Relaxed point defects in CuBe2GaTe4 (I-42m)

Each is one defect in a periodic cell, named by the atoms that it adds and removes. Nearby atoms may have rearranged, and its site needn't be the most stable one. Unless it was free, the lattice is the bulk crystal's, which may come from another functional.

Zn in place of one Ga atom (Be12Cu6Ga5Te24Zn, atomic moments summing to 0.7 μB), relaxed in HSE06:
48
Lattice="2.9208 -8.7623 -5.8445 2.9208 8.7623 -5.8445 8.7623 -2.9208 5.8445" pbc="T T T"
Be 5.859 -2.937 -8.773
Be 5.821 2.92 -8.778
Te 7.301 -1.466 -7.461
Te 4.375 1.453 -7.458
Te 4.359 -4.358 -7.419
Ga 5.84 -5.847 -5.853
Cu 8.726 -2.904 -5.867
Cu 2.944 2.886 -5.862
Cu 2.931 -2.906 -5.844
Zn 5.84 -0.001 -5.766
Cu 8.762 2.907 -5.83
Ga 5.847 5.827 -5.849
Te 4.355 -7.33 -4.28
Te 7.312 -4.357 -4.273
Te 13.172 -4.353 -4.266
Te 4.351 -1.496 -4.252
Te 10.168 -1.477 -4.292
Te 4.372 4.322 -4.284
Te 7.339 1.488 -4.245
Be 5.848 -8.785 -2.943
Be 8.76 -5.837 -2.922
Be 5.801 -2.925 -2.92
Be 11.665 -2.904 -2.934
Be 2.934 -0.041 -2.915
Be 8.747 0.012 -2.916
Be 5.865 2.895 -2.916
Te 10.243 -10.241 -1.566
Te 7.27 -7.281 -1.578
Te 4.396 -4.434 -1.558
Te 10.243 -4.398 -1.576
Te 1.427 -1.447 -1.552
Te 7.275 -1.448 -1.579
Te 4.399 1.431 -1.569
Te 10.257 1.43 -1.562
Te 7.276 4.412 -1.563
Ga 8.752 -8.755 -0.003
Ga 8.761 -2.916 -0.005
Cu 5.852 -0.002 -0.012
Ga 8.768 2.922 0.033
Cu 11.678 5.841 0
Te 10.247 -7.272 1.554
Te 7.283 -4.41 1.572
Te 10.258 -1.453 1.577
Te 4.422 -1.444 1.557
Te 7.274 1.429 1.574
Be 8.778 -5.847 2.917
Be 5.849 -2.917 2.918
Be 8.774 -0.004 2.92

Zn in place of one Ga atom (Be12Cu6Ga5Te24Zn, charge -1), loosely relaxed in HSE06:
48
Lattice="2.9208 -8.7623 -5.8445 2.9208 8.7623 -5.8445 8.7623 -2.9208 5.8445" pbc="T T T"
Be 5.893 -2.92 -8.77
Be 8.751 -0.044 -8.77
Be 5.802 2.901 -8.764
Te 4.371 -4.354 -7.422
Te 7.307 -1.47 -7.425
Te 4.363 1.461 -7.436
Cu 8.737 -2.915 -5.868
Cu 2.938 2.893 -5.863
Ga 5.838 -5.847 -5.842
Cu 2.931 -2.909 -5.844
Cu 14.595 -2.924 -5.843
Zn 5.837 0 -5.845
Ga 11.664 0.005 -5.835
Cu 8.751 2.896 -5.827
Ga 5.843 5.822 -5.842
Te 4.352 -7.337 -4.27
Te 7.32 -4.351 -4.268
Te 13.174 -4.36 -4.259
Te 4.365 -1.486 -4.263
Te 10.164 -1.488 -4.29
Te 7.322 1.466 -4.256
Te 4.364 4.322 -4.285
Be 8.761 -5.839 -2.922
Be 5.794 -2.927 -2.924
Be 11.684 -2.885 -2.934
Be 2.94 -0.045 -2.922
Be 8.757 0.03 -2.929
Be 5.879 2.901 -2.935
Be 11.681 2.91 -2.918
Be 8.768 5.831 -2.922
Te 10.234 -10.234 -1.562
Te 7.272 -7.287 -1.58
Te 4.387 -4.432 -1.558
Te 10.244 -4.39 -1.571
Te 1.43 -1.448 -1.555
Te 7.28 -1.445 -1.587
Te 4.401 1.441 -1.568
Te 7.28 4.406 -1.562
Te 10.249 1.438 -1.545
Ga 8.761 -2.909 0.001
Cu 5.849 -0.005 -0.013
Ga 8.774 2.936 -0.003
Te 10.246 -7.266 1.56
Te 7.282 -4.414 1.568
Te 4.425 -1.444 1.561
Te 10.265 -1.445 1.583
Te 7.282 1.434 1.564
Be 8.773 -0.004 2.919
